Monoclinic Sc4Se3STe2 from first principles

This crystal was built from Y2Se2Te (Immm; itself a constructed crystal) by replacing 25% of the Se by S in an ordered pattern, then replacing Y by Sc.

Our DFT code relaxed the cell in HSE06, with our DFT code's soft PAW datasets, plane waves to 420 eV, Gaussian smearing of 0.1 eV. A copy was also relaxed with r2SCAN (our DFT code) and r2SCAN+SOC (our DFT code).

Computing times, on virtual CPUs of a shared AMD EPYC server
Method | k-points | One run
HSE06 (our DFT code) | 5×5×5 | 83 s on 6 CPUs
HSE06 (VASP) | 3×3×3 | not given
r2SCAN (our DFT code) | 5×5×5 | 2.3 min on 1 CPU
r2SCAN+SOC (our DFT code) | 5×5×5 | 2.1 min on 4 CPUs
HISS (our DFT code) | 3×3×3 | 80 s on 2 CPUs
One run is the wall time to compute the 10-atom cell from scratch, at fixed geometry with those k-points, plus any analysis of its bands, orbitals and charges, which differs between methods. Semilocal runs correct the energies, forces and stresses of HSE06 (VASP) and HISS (our DFT code) for a coarse k-mesh, and a single run's time leaves them out.

The formation energy's elemental references include the S8 molecule.

Band gap (eV): HSE06 gives 1.47, r2SCAN gives 1.01, r2SCAN+SOC gives 0.88
Formation energy (eV/atom): HSE06 gives −1.801, r2SCAN gives −1.821, r2SCAN+SOC gives −1.817
Volume per atom (Å³): HSE06 gives 26.49, r2SCAN gives 26.57, r2SCAN+SOC gives 26.57
Harmonic-mean electron mass (m_e): r2SCAN gives 0.617, r2SCAN+SOC gives 0.614

In HSE06 the gap is indirect; the valence edge is mainly Te p and Se p. LDA in the program VASP disagrees on the band gap, giving 0.21 eV. Local-orbital PBEsol in the program SIESTA disagrees on the band gap, giving 0.34 eV.

At 0 K, PBEsol in our DFT code finds no imaginary vibration at the zone centre.

{"space_group": "C2 (No. 5)", "abc_angstrom": [6.61, 12.658, 6.609], "angles": [90, 106.62, 90], "sites": [["S", "2b", 0, 0.0514, 0.5], ["Se", "2a", 0, 0.5621, 0], ["Se", "2b", 0, 0.4397, 0.5], ["Se", "2a", 0, 0.9394, 0], ["Sc", "4c", 0.2519, 0.4198, 0.2518], ["Sc", "4c", 0.2432, 0.0836, 0.2557], ["Te", "2b", 0, 0.7498, 0.5], ["Te", "2a", 0, 0.2509, 0]]}